Relaxed crystal structures

GdCu3Al4O12 (Im-3), relaxed in r2SCAN+U:
{"group": "Im-3", "cell": {"a": 7.128}, "sites": [["Gd", "2a", 0, 0, 0], ["Cu", "6b", 0, 0.5, 0.5], ["Al", "8c", 0.25, 0.25, 0.25], ["O", "24g", 0, 0.175, 0.3056]]}

Cu2O(SeO3) (P213), relaxed in r2SCAN+U:
{"group": "P2_13", "cell": {"a": 8.938}, "sites": [["Cu", "4a", 0.8863, 0.8863, 0.8863], ["Cu", "12b", 0.1339, 0.1223, 0.8726], ["Se", "4a", 0.4588, 0.4588, 0.4588], ["Se", "4a", 0.2115, 0.2115, 0.2115], ["O", "4a", 0.0108, 0.0108, 0.0108], ["O", "4a", 0.7628, 0.7628, 0.7628], ["O", "12b", 0.2688, 0.4821, 0.4676], ["O", "12b", 0.2709, 0.1875, 0.0316]]}

Gd3Cu2Al3O12 (Ia-3d), relaxed in r2SCAN+U:
{"group": "Ia-3d", "cell": {"a": 12.222}, "sites": [["Gd", "24c", 0.125, 0, 0.25], ["Cu", "16a", 0, 0, 0], ["Al", "24d", 0.375, 0, 0.25], ["O", "96h", -0.0319, 0.0529, 0.1522]]}

Cu2MoO4 (I-43d), relaxed in r2SCAN+U:
{"group": "I-43d", "cell": {"a": 11.866}, "sites": [["Mo", "12a", 0.375, 0, 0.25], ["Cu", "24d", 0.0758, 0, 0.25], ["O", "48e", 0.2871, 0.0642, 0.148]]}

Cu3PO4 (P-43n), relaxed in r2SCAN+U:
{"group": "P-43n", "cell": {"a": 5.578}, "sites": [["P", "2a", 0, 0, 0], ["Cu", "6d", 0.25, 0, 0.5], ["O", "8e", 0.1605, 0.1605, 0.1605]]}

Cu3ScO6 (Ia-3), relaxed in r2SCAN+U:
{"group": "Ia-3", "cell": {"a": 9.914}, "sites": [["Sc", "8a", 0, 0, 0], ["Cu", "24d", 0.8582, 0, 0.25], ["O", "48e", 0.8889, 0.1333, 0.1233]]}

Cu2O3 (Fdd2), no spin, relaxed in r2SCAN+U:
{"group": "Fdd2", "cell": {"a": 11.823, "b": 9.573, "c": 3.489}, "sites": [["Cu", "16b", 0.0469, 0.1337, 0], ["O", "16b", 0.168, 0.0169, 0.128], ["O", "8a", 0, 0, 0.6751]]}
